Relaxed point defects in ThBa2S4 (I-42d)

Each is one defect in a periodic cell, named by the atoms that it adds and removes. Nearby atoms may have rearranged, and its site needn't be the most stable one. Unless it was free, the lattice is the bulk crystal's, which may come from another functional.

Ba in place of one S atom (Ba17S31Th8, charge +3, atomic moments summing to 0.6 μB), relaxed in r2SCAN:
56
Lattice="-8.9379 -8.9379 0 8.9379 -8.9379 0 0 -8.9379 9.3759" pbc="T T T"
S -2.798 -8.34 0.164
S -6.036 -9.52 0.283
S 2.753 -9.539 0.334
Th -8.726 -9 0.265
Ba -5.509 -6.595 1.082
Ba 5.463 -11.126 1.208
Ba 3.48 -6.686 1.189
Ba -3.467 -11.127 1.27
S -6.161 -12.76 1.956
S 2.698 -12.759 2.04
S -2.761 -4.992 2.045
Th 0.058 -4.417 2.138
S -2.796 -13.984 2.162
S 0.63 -16.102 2.562
S 0.57 -7.191 2.648
S -0.557 -19.533 2.717
Th -0.018 -13.265 2.66
S -0.718 -10.638 2.996
Ba -2.35 -7.89 3.082
Ba 2.307 -18.835 3.542
Ba -2.187 -16.89 3.49
Ba 2.173 -9.894 3.558
S 3.85 -16.105 4.216
S -4.975 -16.185 4.304
S 5.046 -10.634 4.36
S -3.821 -10.519 4.541
Th 4.46 -13.438 4.679
Th -4.41 -13.356 4.765
S -1.631 -14.058 5.088
S 1.678 -12.772 5.069
S -7.105 -12.632 5.056
S 7.179 -14.172 5.194
Ba -7.591 -15.457 5.639
Ba -1.046 -20.203 5.82
Ba 1.045 -15.639 5.814
Ba -1.091 -11.338 6.08
Ba -1.535 -7.937 6.4
S -1.687 -17.286 6.618
S 1.461 -18.525 6.716
S 1.318 -9.44 6.749
Th -4.406 -17.863 6.996
Th 4.116 -18.088 7.194
S 3.969 -15.187 7.325
S -5.016 -15.103 7.312
S -3.847 -20.567 7.408
S -3.933 -11.83 7.461
Ba -2.228 -14.425 8.248
Ba 2.283 -12.409 8.155
Ba 2.121 -21.456 8.274
Ba -2.319 -23.068 8.495
S 0.443 -24.297 8.636
S 0.66 -15.092 8.976
S -0.617 -20.559 9.192
Th 0.005 -17.835 9.154
S 6.333 -17.426 9.154
S -0.545 -11.786 9.161

Ba in place of one S atom (Ba17S31Th8, charge +1, atomic moments summing to 0.5 μB), loosely relaxed in r2SCAN:
56
Lattice="-8.9379 -8.9379 0 8.9379 -8.9379 0 0 -8.9379 9.3759" pbc="T T T"
S -5.962 -9.495 0.227
S 2.753 -9.519 0.226
Th 0.215 -17.868 0.288
S -2.714 -8.244 0.368
S 6.46 -8.239 0.466
Ba 5.478 -11.095 1.129
Ba 3.535 -6.74 1.105
Ba -3.435 -11.1 1.185
Ba -5.413 -6.62 1.155
S -6.134 -12.798 1.86
S 2.733 -12.747 1.932
Th 0.09 -4.433 2.083
S -2.799 -13.944 2.177
S -2.722 -4.986 2.157
Th 0.054 -13.348 2.418
S 0.603 -7.205 2.598
S -0.587 -19.621 2.737
S 0.658 -16.137 2.674
S -0.617 -10.658 2.792
Ba -6.683 -9.954 3.42
Ba -2.252 -7.956 3.42
Ba 2.222 -9.908 3.52
Ba -2.184 -16.909 3.564
S 3.792 -16.203 4.238
S -5.042 -16.208 4.326
S -3.874 -10.676 4.266
S 5.048 -10.696 4.344
Th -4.428 -13.391 4.624
Th 4.508 -13.492 4.734
S 1.732 -12.796 4.988
S -7.163 -12.723 4.959
S -1.684 -14.081 5.1
S 7.148 -14.309 5.392
Ba -7.775 -15.506 5.734
Ba -1.059 -20.23 5.811
Ba 0.966 -15.605 5.82
Ba -1.051 -11.325 5.878
S 1.437 -18.514 6.611
Th 4.071 -18.002 6.681
S -1.743 -17.323 6.726
S 1.325 -9.419 6.76
Ba 6.984 -17.055 6.931
Th -4.471 -17.845 7.037
S 3.983 -15.14 7.301
S -3.872 -20.579 7.379
S -5.054 -15.105 7.357
S -3.856 -11.661 7.353
Ba 2.239 -12.378 8.109
Ba 2.213 -21.363 8.167
Ba -2.263 -14.374 8.229
Ba -2.297 -23.02 8.532
S 0.547 -24.072 8.918
S 0.628 -15.051 8.95
S -0.574 -20.563 9.103
S -0.576 -11.73 9.09
Th 0.01 -17.807 9.315

Ba in place of one S atom (Ba17S31Th8, charge +5, atomic moments summing to 0.6 μB), loosely relaxed in r2SCAN:
56
Lattice="-8.9379 -8.9379 0 8.9379 -8.9379 0 0 -8.9379 9.3759" pbc="T T T"
S -2.818 -8.329 0.138
S -6.033 -9.524 0.288
S 2.742 -9.533 0.288
Th -8.709 -9.007 0.271
Ba -5.509 -6.602 1.096
Ba -3.46 -11.127 1.229
Ba 5.456 -11.119 1.186
Ba 3.456 -6.691 1.224
S -6.108 -12.752 1.992
S 2.7 -12.757 2.013
S -2.765 -4.966 2.069
S -2.815 -14 2.155
Th 0.081 -4.401 2.172
S 0.647 -16.114 2.561
Th -0.028 -13.273 2.615
S -0.532 -19.514 2.719
S 0.585 -7.159 2.709
Ba -2.323 -7.85 3.023
S -0.802 -10.663 3.07
Ba 2.341 -18.854 3.542
Ba -2.174 -16.91 3.486
Ba 2.148 -9.908 3.532
S -4.977 -16.224 4.33
S 3.9 -16.187 4.329
S 5.046 -10.643 4.327
Th -4.412 -13.497 4.708
Th 4.466 -13.417 4.661
S 1.7 -12.784 5.043
S -7.093 -12.648 5.024
S -3.75 -10.352 4.973
S -1.652 -14.097 5.065
S 7.163 -14.234 5.241
Ba -7.586 -15.445 5.687
Ba -1.055 -20.228 5.8
Ba 1.001 -15.618 5.784
Ba -0.952 -11.44 6.113
Ba -1.498 -8.029 6.331
S -1.682 -17.296 6.611
S 1.459 -18.524 6.686
S 1.342 -9.434 6.739
Th -4.413 -17.865 6.989
Th 4 -17.857 7.212
S -3.974 -11.766 7.197
S -4.992 -15.048 7.305
S -3.838 -20.559 7.396
S 3.895 -15.11 7.377
Ba 2.115 -21.437 8.246
Ba 2.289 -12.403 8.174
Ba -2.213 -14.408 8.254
Ba -2.326 -23.086 8.479
S 0.421 -24.319 8.636
S 6.292 -17.455 9.031
S 0.651 -15.108 9
Th -0.034 -17.834 9.095
S -0.609 -20.573 9.231
S -0.551 -11.788 9.187

Ba in place of one S atom (Ba17S31Th8, charge -1, atomic moments summing to 0.5 μB), loosely relaxed in r2SCAN:
56
Lattice="-8.9379 -8.9379 0 8.9379 -8.9379 0 0 -8.9379 9.3759" pbc="T T T"
S 2.752 -9.541 0.19
S -6.011 -9.518 0.267
Th 0.148 -17.928 0.375
S -2.706 -8.261 0.374
S 6.41 -8.261 0.605
Ba 5.443 -11.139 1.095
Ba 3.55 -6.753 1.091
Ba -3.453 -11.096 1.196
Ba -5.44 -6.649 1.156
S -6.145 -12.806 1.827
S 2.636 -12.779 1.879
S -2.709 -5.012 2.106
Th 0.097 -4.451 2.109
S -2.792 -13.915 2.257
S 0.613 -7.234 2.531
S 0.65 -16.107 2.666
Th 0.006 -13.304 2.737
S -0.609 -19.636 2.759
S -0.624 -10.663 2.829
Ba -6.692 -9.976 3.438
Ba 2.262 -9.938 3.438
Ba -2.251 -7.974 3.415
Ba -2.162 -16.884 3.618
S 3.791 -16.203 4.239
S -5.006 -16.192 4.283
S -3.892 -10.696 4.261
S 5.076 -10.731 4.322
Th -4.419 -13.392 4.711
Th 4.541 -13.522 4.845
S -7.208 -12.822 4.911
S 1.757 -12.823 5.006
S -1.584 -13.97 5.174
S 7.168 -14.288 5.378
Ba 1.158 -6.741 5.654
Ba -1.053 -20.234 5.811
Ba 1.024 -15.644 5.865
Ba -1.089 -11.066 5.998
S 1.775 -9.611 6.546
S 1.452 -18.578 6.577
Th 4.116 -18.072 6.642
S -1.687 -17.308 6.725
Th -4.513 -17.908 6.993
Ba 6.853 -16.931 7.035
S -5.066 -15.156 7.347
S 4.005 -15.103 7.315
S -3.968 -11.826 7.293
S -3.848 -20.635 7.38
Ba 2.245 -12.39 8.114
Ba 2.109 -21.449 8.154
Ba -2.257 -14.394 8.216
Ba -2.251 -22.998 8.643
S 0.482 -24.316 8.669
S 0.635 -15.04 8.926
S -0.619 -20.51 9.054
S -0.579 -11.723 9.091
Th -0.003 -17.803 9.261

Ba in place of one Th atom (Ba17S32Th7, charge -2), relaxed in r2SCAN:
56
Lattice="-8.9379 -8.9379 0 8.9379 -8.9379 0 0 -8.9379 9.3759" pbc="T T T"
Th 0.004 -8.934 0.003
S -5.881 -9.571 0.227
S 5.879 -8.309 0.228
S 2.709 -9.558 0.352
S -2.708 -8.324 0.353
Ba -3.415 -11.196 1.165
Ba 5.488 -11.174 1.167
Ba -5.483 -6.705 1.169
Ba 3.414 -6.684 1.162
S -2.742 -14.031 1.992
S -6.194 -12.785 1.99
S 2.827 -12.779 2.021
S -2.826 -5.098 2.03
Th 0.049 -13.417 2.26
Th -0.046 -4.451 2.27
S -0.59 -10.655 2.714
S 0.592 -7.219 2.705
S -0.636 -19.663 2.816
S 0.638 -16.086 2.809
Ba 2.243 -18.872 3.467
Ba -2.245 -16.88 3.471
Ba 2.259 -9.93 3.492
Ba -2.256 -7.945 3.492
S 3.854 -16.171 4.34
S -5.084 -16.128 4.292
S -3.862 -10.679 4.296
S 5.082 -10.645 4.341
Th -4.47 -13.403 4.692
Th 4.469 -13.405 4.689
S 7.233 -14.019 5.028
S 1.704 -12.8 5.027
S -1.747 -14.017 5.074
S -7.198 -12.803 5.072
Ba -0.988 -20.135 5.88
Ba 0.989 -15.622 5.873
Ba -0.993 -11.186 5.899
Ba 0.994 -6.698 5.9
S 1.787 -9.576 6.558
S -1.784 -8.307 6.553
S 1.72 -18.465 6.66
S -1.72 -17.291 6.658
Th -4.484 -17.923 7.101
Th 4.484 -17.825 7.091
S -3.831 -20.703 7.346
S 3.839 -15.05 7.342
S -5.095 -15.135 7.379
S -3.839 -11.681 7.375
Ba -2.234 -23.365 8.203
Ba 2.256 -21.287 8.203
Ba -2.255 -14.466 8.206
Ba 2.233 -12.387 8.2
S -0.623 -20.581 9.02
S 0.62 -15.168 9.01
S 0.633 -23.756 9.134
S -0.64 -11.997 9.143
Ba 8.935 -17.874 9.374

Ba in place of one Th atom (Ba17S32Th7, charge -1, atomic moments summing to 0.7 μB), relaxed in r2SCAN:
56
Lattice="-8.9379 -8.9379 0 8.9379 -8.9379 0 0 -8.9379 9.3759" pbc="T T T"
S -5.883 -9.568 0.225
S 5.883 -8.318 0.227
S 2.706 -9.551 0.336
S -2.708 -8.33 0.339
Ba -3.413 -11.195 1.168
Ba 5.47 -11.179 1.186
Ba -5.47 -6.704 1.178
Ba 3.418 -6.686 1.161
S -2.748 -14.028 2.004
S -6.188 -12.791 2.001
S 2.824 -12.778 2.029
S -2.824 -5.106 2.037
Th 0.033 -13.375 2.321
Th -0.03 -4.501 2.33
S -0.584 -10.621 2.695
S 0.595 -7.254 2.694
S -0.645 -19.669 2.754
S 0.646 -16.083 2.757
Ba 2.248 -18.873 3.454
Ba -2.247 -16.872 3.462
Ba 2.277 -9.927 3.49
Ba -2.269 -7.952 3.49
S 3.841 -16.167 4.341
S -5.082 -16.123 4.291
S -3.866 -10.682 4.296
S 5.098 -10.646 4.349
Th -4.47 -13.4 4.67
Th 4.47 -13.406 4.679
S 7.246 -14.028 5.023
S 1.69 -12.796 5.021
S -1.733 -14.015 5.068
S -7.216 -12.808 5.061
Ba -0.99 -20.134 5.865
Ba 0.981 -15.625 5.866
Ba -0.996 -11.17 5.869
Ba 0.996 -6.716 5.878
S 1.789 -9.585 6.556
S -1.789 -8.301 6.554
S 1.699 -18.47 6.669
S -1.703 -17.289 6.67
Th -4.479 -17.917 7.106
Th 4.473 -17.826 7.098
S -3.814 -20.696 7.346
S 3.816 -15.052 7.343
S -5.124 -15.138 7.384
S -3.809 -11.676 7.383
Ba -2.269 -23.372 8.199
Ba 2.293 -21.286 8.198
Ba -2.291 -14.463 8.203
Ba 2.271 -12.376 8.196
S -0.582 -20.634 9.041
S 0.581 -15.108 9.039
S 0.591 -23.728 9.214
S -0.588 -12.024 9.223
Ba 0 -8.932 9.296
Th 0.001 -17.869 9.359

Th in place of one S atom (Ba16S31Th9, charge +2), loosely relaxed in r2SCAN:
56
Lattice="-8.9379 -8.9379 0 8.9379 -8.9379 0 0 -8.9379 9.3759" pbc="T T T"
S -6.023 -9.462 0.024
Th 0.14 -17.93 0.247
S -2.718 -8.26 0.316
S 2.728 -9.596 0.366
S 6.327 -8.353 0.396
Ba 5.427 -11.217 1.094
Ba 3.549 -6.774 1.129
Ba -3.457 -11.066 1.218
Ba -5.412 -6.66 1.156
S -6.122 -12.769 1.738
S 2.662 -12.842 1.957
Th 0.153 -4.445 2.047
S -2.691 -5.039 2.229
S -2.817 -13.942 2.308
S 0.677 -16.133 2.564
S 0.651 -7.225 2.581
S -0.559 -19.627 2.689
Th 0.024 -13.365 2.735
S -0.625 -10.705 2.825
Ba -6.665 -9.967 3.403
Ba -2.178 -7.996 3.44
Ba -2.155 -16.969 3.508
Ba 2.232 -9.964 3.531
S 3.849 -16.223 4.224
S 5.115 -10.778 4.245
S -3.886 -10.716 4.267
S -4.968 -16.313 4.428
Th 4.56 -13.508 4.724
Th -4.387 -13.439 4.771
S -7.151 -12.768 4.859
S 1.745 -12.809 5.046
S -1.584 -14.209 5.138
S 7.158 -14.375 5.488
Ba -7.697 -15.542 5.667
Ba -0.982 -20.261 5.773
Ba 1.111 -15.705 5.854
Ba -1.23 -11.356 5.912
S 1.654 -18.582 6.596
Th 4.355 -18.012 6.645
S -1.575 -17.337 6.694
S 0.572 -9.266 6.819
Th -4.227 -17.761 7.063
Th 6.912 -16.712 7.154
S -3.908 -20.497 7.303
S 4.151 -15.176 7.347
S -3.963 -11.883 7.29
S -5.067 -15.111 7.396
Ba 2.211 -12.329 8.068
Ba 2.116 -21.395 8.203
Ba -2.203 -14.412 8.262
S 0.175 -24.231 8.602
Ba -2.422 -22.737 8.704
S 0.723 -15.052 8.92
S -0.615 -20.414 9.002
S -0.62 -11.812 9.106
Th 0.101 -17.8 9.296

Th in place of one S atom (Ba16S31Th9, charge +4, atomic moments summing to 1.1 μB), loosely relaxed in r2SCAN:
56
Lattice="-8.9379 -8.9379 0 8.9379 -8.9379 0 0 -8.9379 9.3759" pbc="T T T"
Th -8.69 -9.059 0.119
S -2.763 -8.34 0.222
S 2.791 -9.601 0.27
S -6 -9.526 0.351
Ba 5.491 -11.206 1.121
Ba 3.495 -6.761 1.241
Ba -5.374 -6.666 1.224
Ba -3.464 -11.06 1.386
S -6.104 -12.789 1.925
S -2.72 -5.036 2.033
S 2.749 -12.801 2.056
Th 0.116 -4.406 2.126
S 0.652 -16.055 2.402
S -2.803 -13.981 2.352
S 0.622 -7.216 2.521
S -0.556 -19.507 2.633
Th 0.016 -13.261 2.856
S -0.665 -10.666 3.005
Ba -2.213 -7.968 3.184
Ba 2.256 -18.852 3.514
Ba 2.223 -9.889 3.503
Ba -2.119 -16.872 3.574
S 5.117 -10.628 4.189
S -4.949 -16.222 4.385
S 4.052 -16.151 4.467
Th 4.465 -13.281 4.49
S -3.91 -10.631 4.49
Th -4.435 -13.41 4.809
S 7.241 -14.066 5.044
S -7.187 -12.76 4.996
S 1.766 -12.747 5.096
S -1.534 -13.953 5.191
Ba 1.225 -6.719 5.549
Ba -1.058 -20.144 5.802
Ba 1.118 -15.623 5.846
Ba -1.129 -11.053 6.103
S 1.418 -18.538 6.661
S -1.679 -17.241 6.653
Th 6.635 -16.102 6.688
S 1.573 -9.509 6.79
Th 4.074 -18.329 7.065
Th -4.464 -17.822 7.088
S -3.867 -20.539 7.262
S -4.003 -11.997 7.402
S 4.128 -15.279 7.519
S -5.167 -15.162 7.451
Ba -2.219 -14.449 8.222
Ba 2.331 -12.42 8.16
S -0.033 -24.4 8.327
Ba 2.026 -21.569 8.26
Ba -2.433 -22.663 8.839
S 6.384 -17.768 8.82
S 0.727 -15.061 8.919
Th 0.037 -17.773 9.143
S -0.501 -11.814 9.112
S -0.588 -20.451 9.201

Th in place of one S atom (Ba16S31Th9, charge +6), loosely relaxed in r2SCAN:
56
Lattice="-8.9379 -8.9379 0 8.9379 -8.9379 0 0 -8.9379 9.3759" pbc="T T T"
S -2.72 -8.284 0.249
S 2.789 -9.624 0.274
Th -8.761 -9.124 0.314
Ba -5.41 -6.677 1.083
Ba 5.494 -11.265 1.189
Ba 3.557 -6.759 1.19
Ba -3.492 -10.974 1.384
S -6.057 -12.743 1.844
S 2.745 -12.843 2.035
Th 0.196 -4.452 2.054
S -2.632 -5.057 2.184
S -2.829 -13.914 2.299
S 0.675 -16.16 2.439
S 0.672 -7.244 2.533
S -0.524 -19.598 2.684
Th -0.005 -13.326 2.721
S -0.701 -10.747 3.032
Ba -2.171 -7.97 3.305
Ba -2.137 -16.942 3.444
Ba 2.311 -18.86 3.472
Ba 2.207 -9.954 3.478
S 3.894 -16.135 4.187
S -4.929 -16.287 4.335
S 5.111 -10.666 4.27
Th 4.454 -13.424 4.505
S -3.871 -10.538 4.614
Th -4.399 -13.463 4.766
S -7.14 -12.726 4.924
S -1.593 -14.247 5.09
S 1.73 -12.762 5.086
S 7.17 -14.297 5.361
Ba -7.554 -15.546 5.562
Ba -1.023 -20.261 5.767
Ba 1.123 -15.675 5.777
Ba -1.215 -11.493 6.044
S 1.475 -18.61 6.645
S -1.536 -17.307 6.639
S 0.202 -9.102 6.721
Th -4.179 -17.774 6.958
Th 4.022 -18.313 7.124
Th 7.1 -16.337 7.074
S -3.879 -20.473 7.302
S -5.018 -15.105 7.312
S 4.288 -15.47 7.353
S -3.979 -11.934 7.485
Ba 2.323 -12.426 8.113
Ba 2.043 -21.553 8.267
Ba -2.162 -14.449 8.269
S 0.08 -24.191 8.6
Ba -2.526 -22.606 8.762
S 0.801 -15.077 8.892
S -0.503 -11.827 9.118
S -0.594 -20.454 9.221
S -6.099 -18.387 9.221
Th 0.051 -17.783 9.187
S 6.295 -17.487 9.36

Th in place of one S atom (Ba16S31Th9, charge -2), loosely relaxed in r2SCAN:
56
Lattice="-8.9379 -8.9379 0 8.9379 -8.9379 0 0 -8.9379 9.3759" pbc="T T T"
S -6.006 -9.48 0.221
S 2.766 -9.53 0.191
Th -8.827 -9.098 0.257
S -2.667 -8.231 0.398
S 6.374 -8.26 0.607
Ba 5.436 -11.155 1.063
Ba 3.561 -6.756 1.113
Ba -3.444 -11.039 1.221
Ba -5.412 -6.641 1.173
S -6.125 -12.782 1.761
S 2.554 -12.796 1.802
Th 0.147 -4.451 2.114
S -2.72 -4.997 2.198
S -2.823 -13.895 2.359
S 0.628 -7.246 2.506
S 0.64 -16.098 2.586
S -0.614 -19.646 2.726
Th 0.005 -13.322 2.844
S -0.642 -10.694 2.885
Ba -6.708 -9.963 3.369
Ba 2.258 -9.986 3.408
Ba -2.227 -7.97 3.469
Ba -2.137 -16.909 3.605
S 3.788 -16.187 4.234
S -4.974 -16.239 4.321
S -3.923 -10.711 4.278
S 5.083 -10.742 4.3
Th -4.415 -13.418 4.797
S -7.24 -12.848 4.809
Th 4.605 -13.555 4.88
S 1.815 -12.86 5.009
S -1.566 -13.974 5.244
S 7.183 -14.375 5.494
Ba 1.156 -6.779 5.61
Ba -1.034 -20.241 5.784
Ba 1.058 -15.697 5.837
Ba -1.123 -10.978 6.05
S 1.579 -18.614 6.505
S 1.79 -9.655 6.526
Th 4.282 -18.034 6.673
S -1.642 -17.312 6.709
Th -4.524 -17.883 6.928
Th 6.734 -16.706 7.242
S -4.005 -11.897 7.292
S -3.854 -20.592 7.355
S -5.115 -15.152 7.373
S 4.104 -15.128 7.365
Ba 2.055 -21.442 8.116
Ba 2.248 -12.379 8.086
Ba -2.258 -14.424 8.234
S 0.199 -24.405 8.489
Ba -2.341 -22.799 8.781
S 0.691 -15.019 8.886
S -0.629 -20.394 8.992
S -0.597 -11.803 9.092
Th 0.021 -17.761 9.202

Th in place of one S atom (Ba16S31Th9, charge -4), loosely relaxed in r2SCAN:
56
Lattice="-8.9379 -8.9379 0 8.9379 -8.9379 0 0 -8.9379 9.3759" pbc="T T T"
Th 0.168 -17.817 0.151
S 2.729 -9.557 0.277
S -5.999 -9.506 0.277
S -2.697 -8.259 0.315
S 6.421 -8.184 0.534
Ba 5.499 -11.083 1.031
Ba -3.42 -11.114 1.144
Ba 3.575 -6.756 1.054
Ba -5.401 -6.636 1.167
S -6.113 -12.811 1.826
S 2.794 -12.751 1.987
S -2.682 -4.982 2.095
Th 0.122 -4.446 2.12
S -2.815 -13.946 2.244
Th 0.089 -13.43 2.581
S 0.648 -7.172 2.627
S -0.622 -19.646 2.713
S 0.629 -16.184 2.769
S -0.612 -10.763 2.805
Ba 2.204 -18.879 3.395
Ba -2.232 -7.969 3.391
Ba 2.208 -9.928 3.484
Ba -2.204 -16.906 3.586
S 3.787 -16.17 4.193
S -3.896 -10.738 4.168
S -5.055 -16.199 4.322
S 5.069 -10.688 4.288
Th -4.434 -13.415 4.696
Th 4.522 -13.505 4.827
S -7.243 -12.797 4.901
S 1.766 -12.829 5.032
S -1.599 -13.983 5.134
S 7.128 -14.366 5.416
Ba -1.078 -20.251 5.761
Ba 0.996 -15.651 5.846
Ba 1.059 -6.681 5.882
Ba -1.115 -11.019 5.975
Th 4.13 -18.154 6.503
S 1.372 -18.546 6.612
S 1.732 -9.574 6.645
S -1.712 -17.276 6.666
Th -4.507 -17.874 6.991
Th 6.57 -16.744 7.123
S -3.971 -11.905 7.232
S -3.864 -20.627 7.344
S 4.025 -15.153 7.315
S -5.08 -15.159 7.391
Ba 2.242 -12.353 8.106
Ba 2.153 -21.356 8.213
Ba -2.239 -14.372 8.188
Ba -2.176 -22.91 8.649
S -0.626 -20.4 8.946
S 0.67 -15.006 8.934
Th 0.016 -17.788 9.143
S -0.566 -11.69 9.067
S 0.674 -23.893 9.199

Th in place of one S atom (Ba16S31Th9, charge +3, atomic moments summing to 1.7 μB), loosely relaxed in r2SCAN:
56
Lattice="-8.9379 -8.9379 0 8.9379 -8.9379 0 0 -8.9379 9.3759" pbc="T T T"
S -6.001 -9.487 0.1
S 6.283 -8.409 0.096
S 2.782 -9.582 0.243
Th -8.743 -9.035 0.239
S -2.729 -8.279 0.268
Ba 3.522 -6.743 1.148
Ba -5.425 -6.646 1.141
Ba 5.47 -11.227 1.165
Ba -3.469 -11.062 1.266
S -6.133 -12.767 1.8
S 2.699 -12.816 2
Th 0.133 -4.439 2.069
S -2.705 -5.046 2.216
S -2.831 -13.951 2.276
S 0.678 -16.153 2.576
S 0.629 -7.231 2.55
S -0.567 -19.614 2.703
Th 0.013 -13.365 2.69
S -0.669 -10.736 2.907
Ba -2.228 -8.003 3.327
Ba -6.663 -9.951 3.434
Ba -2.161 -16.946 3.46
Ba 2.202 -9.944 3.517
S 3.86 -16.214 4.262
S 5.08 -10.726 4.286
S -4.958 -16.285 4.363
S -3.915 -10.669 4.411
Th 4.496 -13.495 4.68
Th -4.398 -13.428 4.75
S -7.141 -12.714 4.919
S -1.599 -14.128 5.121
S 1.726 -12.791 5.053
S 7.179 -14.364 5.416
Ba -7.637 -15.513 5.61
Ba -1.036 -20.252 5.78
Ba 1.071 -15.663 5.808
Ba -1.191 -11.305 5.977
S 1.468 -18.561 6.621
S -1.643 -17.303 6.647
S 0.825 -9.293 6.803
Th 4.117 -18.165 6.959
Th -4.291 -17.804 7.024
Th 7.211 -16.621 7.01
S -3.882 -20.538 7.327
S 4.204 -15.287 7.327
S -5.036 -15.111 7.352
S -3.953 -11.869 7.405
Ba 2.247 -12.355 8.088
Ba 2.081 -21.477 8.238
Ba -2.203 -14.42 8.26
S 0.291 -24.209 8.676
Ba -2.406 -22.782 8.697
S 0.728 -15.06 8.901
S -0.618 -20.446 9.09
S -0.586 -11.816 9.112
Th 0.053 -17.796 9.202

Th in place of one S atom (Ba16S31Th9, charge +1, atomic moments summing to 0.4 μB), loosely relaxed in r2SCAN:
56
Lattice="-8.9379 -8.9379 0 8.9379 -8.9379 0 0 -8.9379 9.3759" pbc="T T T"
S -5.996 -9.479 0.103
Th -8.809 -9.053 0.209
S -2.738 -8.256 0.301
S 2.717 -9.594 0.377
S 6.343 -8.289 0.452
Ba 5.435 -11.184 1.074
Ba 3.551 -6.768 1.127
Ba -3.457 -11.062 1.212
Ba -5.444 -6.65 1.158
S -6.138 -12.775 1.742
S 2.642 -12.82 1.946
Th 0.138 -4.441 2.073
S -2.718 -5.031 2.183
S -2.814 -13.917 2.311
S 0.66 -16.129 2.568
S 0.638 -7.228 2.563
S -0.567 -19.639 2.709
Th 0.019 -13.366 2.763
S -0.624 -10.696 2.825
Ba -6.678 -9.966 3.392
Ba -2.209 -7.981 3.401
Ba -2.149 -16.949 3.524
Ba 2.231 -9.957 3.566
S 3.832 -16.221 4.212
S 5.117 -10.781 4.238
S -3.892 -10.722 4.248
S -4.963 -16.292 4.409
Th 4.577 -13.522 4.718
Th -4.389 -13.437 4.773
S -7.148 -12.767 4.867
S 1.755 -12.817 5.05
S -1.573 -14.139 5.161
S 7.179 -14.358 5.448
Ba 1.218 -6.622 5.642
Ba -0.983 -20.244 5.783
Ba 1.108 -15.703 5.852
Ba -1.225 -11.251 5.959
S 1.656 -18.576 6.606
Th 4.384 -18.047 6.617
S -1.614 -17.327 6.688
S 0.844 -9.339 6.828
Th -4.291 -17.781 7.076
Th 6.893 -16.72 7.166
S -3.898 -20.516 7.306
S 4.171 -15.196 7.338
S -3.984 -11.915 7.274
S -5.081 -15.124 7.4
Ba 2.213 -12.33 8.074
Ba 2.101 -21.404 8.193
Ba -2.212 -14.42 8.248
S 0.188 -24.264 8.571
Ba -2.402 -22.752 8.708
S 0.712 -15.065 8.912
S -0.621 -20.421 9.008
S -0.622 -11.84 9.109
Th 0.087 -17.808 9.31

Th in place of one S atom (Ba16S31Th9, charge +5, atomic moments summing to 0.5 μB), loosely relaxed in r2SCAN:
56
Lattice="-8.9379 -8.9379 0 8.9379 -8.9379 0 0 -8.9379 9.3759" pbc="T T T"
S 6.313 -8.474 0.062
S 2.803 -9.616 0.236
Th -8.741 -9.095 0.33
S -2.715 -8.287 0.256
Ba -5.416 -6.68 1.102
Ba 5.489 -11.255 1.163
Ba 3.555 -6.774 1.163
Ba -3.488 -11.008 1.342
S -6.075 -12.773 1.824
S 2.742 -12.849 2.029
Th 0.177 -4.459 2.083
S -2.665 -5.069 2.175
S -2.823 -13.949 2.283
S 0.68 -16.154 2.519
S 0.659 -7.248 2.545
S -0.551 -19.6 2.685
Th -0.001 -13.33 2.73
S -0.69 -10.74 2.995
Ba -2.184 -7.998 3.339
Ba 2.286 -18.879 3.452
Ba -2.148 -16.945 3.466
Ba 2.211 -9.96 3.457
S 3.898 -16.181 4.229
S 5.104 -10.694 4.262
S -4.952 -16.308 4.351
Th 4.476 -13.441 4.533
S -3.93 -10.663 4.486
Th -4.4 -13.461 4.741
S -7.17 -12.745 4.896
S -1.587 -14.203 5.098
S 1.741 -12.759 5.078
S 7.187 -14.284 5.341
Ba -7.591 -15.55 5.589
Ba -1.025 -20.25 5.767
Ba 1.127 -15.671 5.791
Ba -1.267 -11.399 6.013
S 1.481 -18.595 6.61
S -1.556 -17.298 6.645
S 0.288 -9.108 6.813
Th 4.089 -18.29 7.018
Th -4.187 -17.775 6.996
Th 7.07 -16.331 7.087
S -3.883 -20.481 7.311
S -5.036 -15.117 7.328
S 4.28 -15.388 7.356
S -3.982 -11.937 7.45
Ba 2.297 -12.412 8.104
Ba 2.051 -21.53 8.252
Ba -2.172 -14.437 8.263
S 0.171 -24.193 8.672
Ba -2.456 -22.618 8.743
S 0.783 -15.064 8.9
S -0.524 -11.821 9.125
S -0.588 -20.428 9.181
Th 0.079 -17.776 9.169
S -6.066 -18.415 9.307
